Relaxed structures from a DFT study of YCp3 adsorbed on hydroxylated α-Al2O3(0001), with 15.3 bridging OH per nm²

They can include metastable forms and reference structures, such as a clean host or a free molecule. Learned potentials proposed many of the starting structures, and made any amorphous part.

The free adsorbate (C15H15Y), relaxed in r2SCAN+rVV10:
31
C15H15Y
Y 0 0 0
C 1.287 2.292 0.43
C 1.369 1.585 1.645
C 0.067 1.525 2.205
C -0.808 2.22 1.346
C -0.066 2.67 0.236
H 2.107 2.514 -0.235
H 2.264 1.167 2.081
H -0.197 1.071 3.149
H -1.866 2.356 1.497
H -0.451 3.247 -0.594
C -2.162 -0.534 -1.493
C -2.603 0.327 -0.456
C -2.525 -0.38 0.758
C -2.035 -1.68 0.476
C -1.841 -1.779 -0.916
H -2.128 -0.294 -2.546
H -2.944 1.344 -0.582
H -2.795 -0.004 1.734
H -1.886 -2.473 1.197
H -1.479 -2.647 -1.444
C 1.275 -2.264 -0.585
C 2.16 -1.565 0.273
C 2.648 -0.443 -0.426
C 2.035 -0.417 -1.695
C 1.197 -1.556 -1.799
H 0.758 -3.182 -0.347
H 2.451 -1.868 1.27
H 3.346 0.286 -0.046
H 2.211 0.314 -2.471
H 0.61 -1.832 -2.662

A slab (Al49C15H36O84Y), relaxed in r2SCAN+rVV10 with the first 35 atoms held:
185
Lattice="12.5758 0 0 -6.2879 10.891 0 0 0 28" pbc="T T F"
Al 0.001 0 5
Al 8.085 1.556 5
Al 3.594 3.112 5
Al -0.897 4.668 5
Al 7.187 6.224 5
Al 2.696 7.78 5
Al -1.796 9.335 5
O 11.002 0.59 5.137
O 1.299 1.069 5.137
O 3.871 1.453 5.137
O 6.511 2.146 5.137
O 9.383 2.625 5.137
O -0.621 3.009 5.137
O 2.019 3.702 5.137
O 4.892 4.181 5.137
O 7.464 4.565 5.137
O -2.472 5.258 5.137
O 0.401 5.737 5.137
O 2.972 6.121 5.137
O 5.612 6.814 5.137
O -4.091 7.293 5.137
O -1.519 7.677 5.137
O 1.121 8.369 5.137
O 3.994 8.848 5.137
O 6.565 9.233 5.137
O -3.37 9.925 5.137
O -0.498 10.404 5.137
O 2.074 10.789 5.137
Al 5.391 1.038 6.002
Al 0.899 2.594 6.002
Al 8.984 4.149 6.002
Al 4.492 5.705 6.002
Al 0.001 7.261 6.002
Al -4.49 8.817 6.002
Al 3.594 10.373 6.002
Al 2.695 0.521 6.28
Al 10.781 2.075 6.282
Al 6.289 3.63 6.28
Al 1.797 5.187 6.282
Al -2.694 6.741 6.28
Al 5.39 8.299 6.281
Al 0.9 9.854 6.281
O 4.275 0.066 7.279
O 6.791 0.558 7.277
O 9.601 0.931 7.279
O -0.217 1.623 7.281
O 2.297 2.117 7.277
O 5.109 2.489 7.276
O 7.87 3.174 7.281
O 10.382 3.671 7.278
O 0.614 4.047 7.279
O 3.377 4.733 7.281
O 5.89 5.225 7.276
O 8.698 5.6 7.279
O -1.117 6.291 7.283
O 1.398 6.783 7.279
O 4.208 7.155 7.279
O 6.97 7.843 7.28
O -3.093 8.338 7.28
O -0.285 8.711 7.28
O 2.48 9.399 7.281
O 4.996 9.893 7.28
O -4.775 10.267 7.279
Al 7.185 6.22 8.146
Al -1.797 9.337 8.145
Al 0.002 0.002 8.156
Al 8.09 1.55 8.152
Al 3.595 3.11 8.152
Al -0.897 4.667 8.153
Al 2.696 7.777 8.152
Al 5.391 1.039 8.607
Al 0.895 2.599 8.614
Al 8.981 4.142 8.611
Al 4.484 5.701 8.611
Al -0.005 7.264 8.614
Al -4.492 8.818 8.607
Al 3.598 10.371 8.615
O 8.366 0.116 9.464
O 11.194 0.466 9.476
O 1.113 0.963 9.457
O 3.875 1.685 9.452
O 6.699 2.025 9.467
O 9.204 2.514 9.467
O -0.621 3.24 9.467
O 2.2 3.597 9.469
O 4.709 4.074 9.465
O 7.458 4.777 9.462
O -2.294 5.147 9.466
O 0.208 5.639 9.47
O 2.968 6.345 9.464
O 5.793 6.693 9.466
O 8.289 7.185 9.469
O -1.533 7.905 9.471
O 1.304 8.257 9.469
O 3.812 8.741 9.468
O 6.575 9.442 9.472
O -3.192 9.822 9.472
O -0.677 10.296 9.457
Al 2.7 0.552 10.383
Al 10.793 2.067 10.393
Al 6.289 3.607 10.392
Al 1.793 5.189 10.396
Al -2.708 6.742 10.38
Al 5.395 8.289 10.384
Al 0.906 9.85 10.392
Al 0.013 0.005 10.733
Al 8.074 1.566 10.723
Al 3.578 3.145 10.727
Al -0.931 4.699 10.725
Al 7.145 6.197 10.713
Al 2.678 7.799 10.723
Al -1.804 9.371 10.704
O 4.094 0.006 11.598
O 6.941 0.438 11.605
H 4.843 0.624 11.631
O 9.612 1.095 11.579
O -0.408 1.542 11.607
O 2.435 2.026 11.569
O 5.112 2.644 11.57
O 7.668 3.085 11.625
O -2.048 3.557 11.611
H 8.425 3.693 11.649
O 0.602 4.242 11.596
O 3.169 4.663 11.624
O 6.027 5.081 11.608
O 8.702 5.78 11.56
O -1.35 6.235 11.62
O 1.551 6.674 11.615
O 4.22 7.324 11.57
O 6.754 7.709 11.645
H 7.604 8.168 11.639
O -3.012 8.288 11.603
O -0.288 8.872 11.568
O 2.273 9.317 11.628
O 5.185 9.757 11.62
O -4.737 10.565 11.648
H 0.352 2.147 11.651
H 3.917 5.282 11.658
H -0.603 6.857 11.653
H 3.015 9.944 11.667
H -4.326 9.713 11.826
H 7.312 0.166 12.448
H 2.706 1.66 12.414
H -1.66 3.273 12.443
H 1.946 6.4 12.447
H 5.598 9.461 12.436
H 9.739 1.363 12.49
H 5.257 2.91 12.479
H 0.719 4.597 12.479
H 6.397 4.816 12.454
H 8.889 5.954 12.483
H 4.367 7.592 12.477
H -2.698 8.031 12.476
H -0.122 9.106 12.482
H 11.379 0.295 13.508
H -2.841 9.99 13.582
H 1.936 3.183 13.676
H 7.433 8.602 13.937
H 4.111 1.74 14.333
C -3.253 9.654 14.525
C 11.446 0.4 14.58
C 2.222 2.893 14.678
C -4.479 8.954 14.716
H -1.056 2.612 14.813
C 3.383 2.149 15.023
C 11.521 1.634 15.271
H 5.144 9.198 15.329
C 5.184 10.257 15.538
Y 1.352 0.519 15.611
C -2.689 9.884 15.793
C 1.558 3.235 15.872
H 0.645 3.803 15.95
H -1.757 10.392 15.981
C -4.663 8.776 16.101
C 3.414 2.023 16.426
C 11.62 1.36 16.649
H 7.081 8.276 16.575
C -3.572 9.377 16.772
C 5.317 10.843 16.815
H 4.175 1.527 17.008
C 2.274 2.677 16.951
H -0.892 2.092 17.442
H -3.413 9.389 17.841
H 5.355 10.316 17.758
H 2.025 2.778 17.998

A slab (Al49C15H36O84Y), relaxed in r2SCAN+rVV10 with the first 35 atoms held:
185
Lattice="12.5758 0 0 -6.2879 10.891 0 0 0 28" pbc="T T F"
Al 0.001 0 5
Al 8.085 1.556 5
Al 3.594 3.112 5
Al -0.897 4.668 5
Al 7.187 6.224 5
Al 2.696 7.78 5
Al -1.796 9.335 5
O 11.002 0.59 5.137
O 1.299 1.069 5.137
O 3.871 1.453 5.137
O 6.511 2.146 5.137
O 9.383 2.625 5.137
O -0.621 3.009 5.137
O 2.019 3.702 5.137
O 4.892 4.181 5.137
O 7.464 4.565 5.137
O -2.472 5.258 5.137
O 0.401 5.737 5.137
O 2.972 6.121 5.137
O 5.612 6.814 5.137
O -4.091 7.293 5.137
O -1.519 7.677 5.137
O 1.121 8.369 5.137
O 3.994 8.848 5.137
O 6.565 9.233 5.137
O -3.37 9.925 5.137
O -0.498 10.404 5.137
O 2.074 10.789 5.137
Al 5.391 1.038 6.002
Al 0.899 2.594 6.002
Al 8.984 4.149 6.002
Al 4.492 5.705 6.002
Al 0.001 7.261 6.002
Al -4.49 8.817 6.002
Al 3.594 10.373 6.002
Al 2.695 0.519 6.28
Al 10.78 2.075 6.28
Al 6.289 3.631 6.281
Al 1.797 5.187 6.28
Al -2.695 6.743 6.28
Al 5.391 8.299 6.281
Al 0.899 9.854 6.28
O 4.275 0.066 7.281
O 6.789 0.559 7.278
O 9.597 0.933 7.279
O -0.216 1.621 7.281
O 2.297 2.114 7.277
O 5.106 2.488 7.279
O 7.868 3.177 7.281
O 10.381 3.671 7.277
O 0.615 4.044 7.277
O 3.377 4.733 7.28
O 5.891 5.227 7.279
O 8.699 5.6 7.279
O -1.115 6.289 7.28
O 1.399 6.783 7.279
O 4.208 7.156 7.278
O 6.97 7.845 7.281
O -3.092 8.338 7.278
O -0.284 8.712 7.28
O 2.477 9.4 7.282
O 4.991 9.894 7.278
O -4.775 10.268 7.279
Al 3.595 3.11 8.149
Al -0.897 4.666 8.146
Al 8.085 1.554 8.152
Al 7.188 6.223 8.152
Al 2.697 7.777 8.151
Al -1.796 9.335 8.151
Al -6.287 10.889 8.152
Al 5.387 1.038 8.613
Al 0.896 2.592 8.61
Al 8.979 4.151 8.612
Al 4.492 5.704 8.61
Al -0.004 7.263 8.611
Al -4.495 8.818 8.613
Al 3.59 10.373 8.613
O 8.359 0.12 9.465
O 11.184 0.478 9.468
O 1.11 0.964 9.467
O 3.866 1.675 9.464
O 6.695 2.033 9.47
O 9.197 2.521 9.466
O -0.624 3.232 9.459
O 2.204 3.59 9.464
O 4.707 4.074 9.466
O 7.461 4.788 9.466
O -2.291 5.145 9.47
O 0.215 5.63 9.459
O 2.972 6.344 9.461
O 5.794 6.701 9.47
O 8.297 7.186 9.465
O -1.521 7.902 9.466
O 1.299 8.255 9.475
O 3.806 8.742 9.466
O 6.561 9.456 9.465
O -3.188 9.814 9.467
O -0.684 10.301 9.468
Al 2.693 0.517 10.394
Al 10.78 2.074 10.382
Al 6.291 3.629 10.391
Al 1.799 5.184 10.375
Al -2.697 6.742 10.391
Al 5.39 8.296 10.392
Al 0.899 9.854 10.391
Al 12.551 0.018 10.724
Al 8.063 1.577 10.724
Al 3.575 3.126 10.718
Al -0.917 4.689 10.712
Al 7.163 6.243 10.724
Al 2.673 7.797 10.721
Al -1.822 9.356 10.719
O 6.944 0.442 11.619
O 9.607 1.104 11.568
O -0.421 1.547 11.626
O 2.439 2.006 11.602
H 0.342 2.151 11.628
O 5.114 2.65 11.566
O 7.661 3.097 11.629
O -2.036 3.557 11.614
O 0.623 4.212 11.558
O 3.179 4.655 11.619
O 6.036 5.111 11.609
H 3.937 5.266 11.639
O 8.702 5.773 11.58
O -1.313 6.215 11.613
O 1.554 6.656 11.609
H -0.567 6.838 11.647
O 4.209 7.325 11.577
O 6.761 7.765 11.626
O -2.952 8.226 11.602
O -0.287 8.889 11.593
O 2.271 9.317 11.625
O 5.136 9.78 11.611
O -4.772 10.438 11.572
O -2.223 10.875 11.628
H 4.808 0.61 11.654
H 8.409 3.716 11.664
H 7.513 8.38 11.651
H 3.027 9.927 11.657
H 7.353 0.162 12.442
H -1.621 3.238 12.42
H 6.417 4.835 12.446
H 1.972 6.35 12.418
H -2.59 7.949 12.447
H 5.519 9.503 12.447
H 9.768 1.353 12.477
H 2.776 1.747 12.464
H 5.287 2.88 12.479
H 0.776 4.453 12.471
H 8.829 6.045 12.49
H 4.36 7.611 12.479
H -0.182 9.259 12.471
H -4.604 10.68 12.482
H -2.057 5.095 13.535
H 2.431 3.885 13.627
H 1.227 8.01 13.683
H 0.062 2.648 14.02
C 1.977 3.654 14.584
C -2.038 5.332 14.589
H 3.276 6.513 14.559
H -1.847 7.554 14.559
C 1.428 7.76 14.716
C 0.725 3.009 14.796
C -1.934 6.64 15.128
C 2.524 6.985 15.177
H 10.356 3.357 15.584
C -2.128 4.428 15.667
Y 0.38 5.497 15.737
C 2.562 3.877 15.846
C 0.707 8.2 15.845
H -0.18 8.815 15.83
H 3.517 4.347 16.022
C 0.544 2.859 16.184
C -1.935 6.537 16.533
C 2.459 6.93 16.584
H -0.299 2.394 16.672
C 1.671 3.415 16.837
C -2.035 5.162 16.868
C 1.323 7.67 16.997
H 3.154 6.426 17.237
H -1.874 7.356 17.233
H 1.842 3.431 17.905
H -2.083 4.755 17.868
H 1.013 7.838 18.019

A slab (Al49C15H36O84Y), relaxed in r2SCAN+rVV10 with the first 35 atoms held:
185
Lattice="12.5758 0 0 -6.2879 10.891 0 0 0 28" pbc="T T F"
Al 0.001 0 5
Al 8.085 1.556 5
Al 3.594 3.112 5
Al -0.897 4.668 5
Al 7.187 6.224 5
Al 2.696 7.78 5
Al -1.796 9.335 5
O 11.002 0.59 5.137
O 1.299 1.069 5.137
O 3.871 1.453 5.137
O 6.511 2.146 5.137
O 9.383 2.625 5.137
O -0.621 3.009 5.137
O 2.019 3.702 5.137
O 4.892 4.181 5.137
O 7.464 4.565 5.137
O -2.472 5.258 5.137
O 0.401 5.737 5.137
O 2.972 6.121 5.137
O 5.612 6.814 5.137
O -4.091 7.293 5.137
O -1.519 7.677 5.137
O 1.121 8.369 5.137
O 3.994 8.848 5.137
O 6.565 9.233 5.137
O -3.37 9.925 5.137
O -0.498 10.404 5.137
O 2.074 10.789 5.137
Al 5.391 1.038 6.002
Al 0.899 2.594 6.002
Al 8.984 4.149 6.002
Al 4.492 5.705 6.002
Al 0.001 7.261 6.002
Al -4.49 8.817 6.002
Al 3.594 10.373 6.002
Al 2.696 0.519 6.282
Al 10.779 2.074 6.28
Al 6.289 3.632 6.28
Al 1.798 5.187 6.281
Al -2.694 6.744 6.282
Al 5.391 8.299 6.282
Al 0.898 9.854 6.281
O 4.275 0.065 7.281
O 6.788 0.558 7.276
O 9.596 0.931 7.277
O -0.218 1.622 7.281
O 2.296 2.116 7.278
O 5.106 2.489 7.276
O 7.867 3.178 7.279
O 10.382 3.669 7.278
O 0.612 4.044 7.281
O 3.378 4.733 7.279
O 5.893 5.23 7.278
O 8.701 5.602 7.278
O -1.112 6.287 7.283
O 1.399 6.779 7.281
O 4.209 7.156 7.279
O 6.971 7.848 7.283
O -3.091 8.34 7.28
O -0.283 8.71 7.279
O 2.478 9.398 7.281
O 4.992 9.893 7.28
O -4.775 10.271 7.282
Al 8.084 1.553 8.149
Al 3.596 3.111 8.146
Al -0.901 4.664 8.149
Al 0 0 8.152
Al 7.192 6.227 8.155
Al 2.697 7.776 8.152
Al -1.795 9.333 8.155
Al 5.387 1.035 8.611
Al 0.894 2.595 8.607
Al 8.979 4.152 8.609
Al 4.499 5.709 8.609
Al -0.003 7.257 8.614
Al -4.491 8.823 8.618
Al 3.587 10.368 8.611
O 8.354 0.115 9.46
O 11.179 0.476 9.465
O 1.103 0.978 9.475
O 3.873 1.677 9.461
O 6.692 2.032 9.465
O 9.186 2.516 9.456
O -0.627 3.223 9.475
O 2.204 3.594 9.464
O 4.718 4.078 9.457
O 7.467 4.795 9.462
O -2.285 5.146 9.462
O 0.221 5.619 9.476
O 2.976 6.343 9.461
O 5.799 6.706 9.472
O 8.302 7.19 9.468
O -1.52 7.898 9.465
O 1.305 8.248 9.47
O 3.806 8.741 9.469
O 6.569 9.464 9.474
O -3.193 9.82 9.479
O -0.682 10.296 9.462
Al 2.693 0.536 10.414
Al 10.741 2.06 10.38
Al 6.307 3.639 10.388
Al 1.817 5.181 10.373
Al -2.689 6.741 10.396
Al 5.392 8.301 10.394
Al 0.897 9.844 10.383
Al 12.55 0.03 10.721
Al 8.04 1.569 10.721
Al 3.624 3.122 10.71
Al -0.921 4.677 10.714
Al 7.169 6.252 10.73
Al 2.672 7.79 10.727
Al -1.819 9.364 10.726
O 6.94 0.425 11.621
O 9.573 1.088 11.561
O -0.502 1.525 11.648
O 2.517 2.018 11.636
O 5.15 2.656 11.552
O 7.672 3.101 11.614
O 10.505 3.56 11.585
H 8.436 3.702 11.637
O 0.624 4.144 11.602
O 3.185 4.645 11.607
O 6.049 5.114 11.615
H 3.928 5.273 11.646
O 8.71 5.776 11.572
O -1.308 6.191 11.628
O 1.547 6.637 11.605
O 4.214 7.319 11.571
O 6.762 7.773 11.631
O -2.939 8.223 11.607
O -0.279 8.873 11.568
O 2.269 9.309 11.63
O 5.14 9.784 11.611
O -4.787 10.504 11.615
O -2.222 10.885 11.617
H 4.798 0.628 11.674
H 0.079 2.291 11.719
H 1.711 2.544 11.682
H -0.566 6.818 11.658
H 7.517 8.382 11.678
H 3.027 9.919 11.652
H 1.655 0.072 12.445
H 7.389 0.115 12.412
H 6.445 4.821 12.44
H 1.921 6.373 12.45
H 5.54 9.508 12.439
H 9.758 1.323 12.47
H 5.248 2.92 12.467
H -1.807 3.34 12.48
H 0.722 4.479 12.499
H 8.87 6.019 12.484
H 4.388 7.565 12.479
H -2.582 7.956 12.458
H -0.117 9.147 12.471
H -3.602 9.63 13.492
H 6.172 1.525 13.59
H 2.405 3.662 13.592
H 0.638 1.631 13.923
H 5.142 3.885 14.432
C 2.023 3.286 14.532
C 5.948 1.8 14.612
C -3.43 9.726 14.553
C 1.123 2.196 14.71
H -1.234 9.394 14.697
C 5.423 3.044 15.053
C -2.173 9.592 15.191
H -5.454 10.107 15.379
Y 3.474 1.281 15.534
C -4.398 9.961 15.549
H 6.579 0.001 15.752
C 6.181 1.003 15.751
C 2.376 3.763 15.806
H 3.047 4.583 16.006
C 0.942 2.009 16.094
C 5.316 2.996 16.457
H 0.312 1.268 16.561
C -2.364 9.761 16.577
C 1.742 2.955 16.776
C -3.742 10.009 16.799
C 5.767 1.726 16.888
H 4.962 3.787 17.099
H -1.6 9.708 17.338
H 1.807 3.077 17.848
H -4.212 10.163 17.76
H 5.829 1.391 17.914

A slab (Al49C15H36O84Y), relaxed in r2SCAN+rVV10 with the first 35 atoms held:
185
Lattice="12.5758 0 0 -6.2879 10.891 0 0 0 28" pbc="T T F"
Al 0.001 0 5
Al 8.085 1.556 5
Al 3.594 3.112 5
Al -0.897 4.668 5
Al 7.187 6.224 5
Al 2.696 7.78 5
Al -1.796 9.335 5
O 11.002 0.59 5.137
O 1.299 1.069 5.137
O 3.871 1.453 5.137
O 6.511 2.146 5.137
O 9.383 2.625 5.137
O -0.621 3.009 5.137
O 2.019 3.702 5.137
O 4.892 4.181 5.137
O 7.464 4.565 5.137
O -2.472 5.258 5.137
O 0.401 5.737 5.137
O 2.972 6.121 5.137
O 5.612 6.814 5.137
O -4.091 7.293 5.137
O -1.519 7.677 5.137
O 1.121 8.369 5.137
O 3.994 8.848 5.137
O 6.565 9.233 5.137
O -3.37 9.925 5.137
O -0.498 10.404 5.137
O 2.074 10.789 5.137
Al 5.391 1.038 6.002
Al 0.899 2.594 6.002
Al 8.984 4.149 6.002
Al 4.492 5.705 6.002
Al 0.001 7.261 6.002
Al -4.49 8.817 6.002
Al 3.594 10.373 6.002
Al 2.695 0.519 6.281
Al 10.78 2.075 6.281
Al 6.289 3.632 6.281
Al 1.797 5.187 6.281
Al -2.695 6.742 6.281
Al 5.391 8.298 6.281
Al 0.899 9.854 6.28
O 4.276 0.066 7.28
O 6.789 0.56 7.278
O 9.599 0.933 7.277
O -0.216 1.622 7.281
O 2.298 2.115 7.278
O 5.107 2.489 7.279
O 7.868 3.177 7.281
O 10.382 3.671 7.278
O 0.614 4.045 7.279
O 3.377 4.733 7.28
O 5.891 5.227 7.279
O 8.699 5.6 7.279
O -1.115 6.289 7.281
O 1.399 6.782 7.277
O 4.208 7.155 7.278
O 6.97 7.845 7.281
O -3.092 8.338 7.277
O -0.284 8.712 7.278
O 2.478 9.4 7.28
O 4.992 9.895 7.278
O -4.775 10.268 7.279
Al 8.088 1.555 8.148
Al 2.697 7.777 8.148
Al -1.797 9.334 8.147
Al 3.595 3.111 8.151
Al -0.898 4.666 8.152
Al 7.187 6.222 8.154
Al -6.286 10.89 8.152
Al 5.387 1.039 8.61
Al 0.896 2.595 8.611
Al 8.98 4.152 8.613
Al 4.491 5.705 8.612
Al -0.004 7.261 8.61
Al -4.495 8.816 8.613
Al 3.594 10.372 8.61
O 8.362 0.123 9.459
O 11.184 0.479 9.469
O 1.111 0.965 9.466
O 3.869 1.678 9.464
O 6.691 2.032 9.473
O 9.198 2.521 9.464
O -0.622 3.234 9.464
O 2.203 3.59 9.467
O 4.706 4.075 9.467
O 7.46 4.788 9.466
O -2.289 5.147 9.47
O 0.214 5.634 9.468
O 2.97 6.343 9.462
O 5.795 6.701 9.469
O 8.298 7.186 9.466
O -1.522 7.9 9.464
O 1.303 8.253 9.467
O 3.809 8.74 9.461
O 6.563 9.457 9.465
O -3.186 9.816 9.464
O -0.682 10.299 9.463
Al 2.693 0.519 10.385
Al 10.783 2.075 10.387
Al 6.289 3.63 10.395
Al 1.797 5.185 10.386
Al -2.696 6.742 10.396
Al 5.392 8.296 10.393
Al 0.902 9.852 10.376
Al 12.553 0.019 10.724
Al 8.065 1.575 10.714
Al 3.572 3.132 10.72
Al -0.92 4.692 10.724
Al 7.164 6.244 10.727
Al 2.677 7.795 10.716
Al -1.816 9.353 10.713
O 6.951 0.435 11.617
H 4.825 0.613 11.643
O 9.602 1.105 11.577
O -0.423 1.543 11.628
O 2.443 2.001 11.607
H 0.331 2.157 11.649
O 5.107 2.66 11.586
O 7.665 3.094 11.623
O -2.043 3.556 11.612
O 0.621 4.215 11.569
O 3.172 4.654 11.626
O 6.038 5.111 11.611
H 3.926 5.267 11.649
O 8.705 5.77 11.572
O -1.322 6.212 11.632
O 1.56 6.667 11.624
O 4.213 7.326 11.571
O 6.762 7.766 11.626
O -2.952 8.233 11.595
O -0.276 8.88 11.569
O 2.282 9.329 11.599
O 5.134 9.782 11.607
H 3.044 9.933 11.624
O -4.768 10.439 11.571
O -2.212 10.883 11.614
H 8.413 3.715 11.654
H -0.575 6.833 11.656
H 7.515 8.381 11.653
H 7.395 0.121 12.41
H 2.829 1.722 12.44
H -1.641 3.277 12.438
H 1.991 6.353 12.424
H 9.754 1.419 12.469
H 5.236 2.974 12.482
H 0.787 4.48 12.474
H 6.406 4.849 12.459
H 8.871 6.009 12.485
H 4.367 7.572 12.484
H -2.642 7.98 12.467
H -0.139 9.152 12.477
H 5.497 9.506 12.452
H -4.626 10.688 12.484
H 6.923 1.969 13.627
H 1.554 8.296 13.621
H -2.42 9.978 13.607
H 2.899 10.531 14.159
H -1.173 7.669 14.267
H 4.425 1.874 14.612
C 1.771 8.665 14.614
C -2.266 9.594 14.609
C 6.653 1.882 14.672
C 2.489 9.858 14.899
C -1.606 8.383 14.957
C 5.335 1.861 15.195
H 8.624 1.882 15.692
C 7.547 1.868 15.762
C 1.472 8.038 15.838
C -2.694 10.208 15.804
Y 0.014 10.333 15.775
H 3.061 0.252 15.88
H 0.936 7.11 15.956
C 2.611 9.968 16.298
C -1.608 8.277 16.362
C 5.421 1.806 16.601
H 3.111 10.757 16.838
H -1.193 7.467 16.943
C 1.961 8.852 16.882
C -2.266 9.416 16.888
C 6.796 1.793 16.952
H 4.591 1.787 17.292
H 1.904 8.634 17.94
H -2.453 9.613 17.935
H 7.194 1.778 17.958
